Relaxed crystal structures

La (P63/mmc), no spin, relaxed in r2SCAN:
{"group": "P6_3/mmc", "cell": {"a": 3.764, "c": 24.198}, "sites": [["La", "2a", 0, 0, 0], ["La", "4f", "1/3", "2/3", 0.1252], ["La", "2d", "1/3", "2/3", 0.75]]}
